Relaxed crystal structures

Sb2SeBr (R-3m), relaxed in r2SCAN+rVV10:
{"group": "R-3m", "cell": {"a": 4.064, "c": 52.358}, "sites": [["Sb", "6c", 0, 0, 0.0562], ["Sb", "6c", 0, 0, 0.1821], ["Se", "6c", 0, 0, 0.3058], ["Br", "6c", 0, 0, 0.4256]]}

Sb2TeCl (R-3m), relaxed in r2SCAN+rVV10:
{"group": "R-3m", "cell": {"a": 4.172, "c": 51.402}, "sites": [["Sb", "6c", 0, 0, 0.0649], ["Sb", "6c", 0, 0, 0.182], ["Te", "6c", 0, 0, 0.3019], ["Cl", "6c", 0, 0, 0.4293]]}

InSb2Se (C2/m), relaxed in r2SCAN+rVV10:
{"group": "C2/m", "cell": {"a": 14.189, "b": 4.156, "c": 9.958, "beta": 121.7}, "sites": [["In", "4i", 0.1272, 0, 0.3783], ["Sb", "4i", 0.1038, 0, 0.8518], ["Sb", "4i", 0.3851, 0, 0.9432], ["Se", "4i", 0.3334, 0, 0.4295]]}
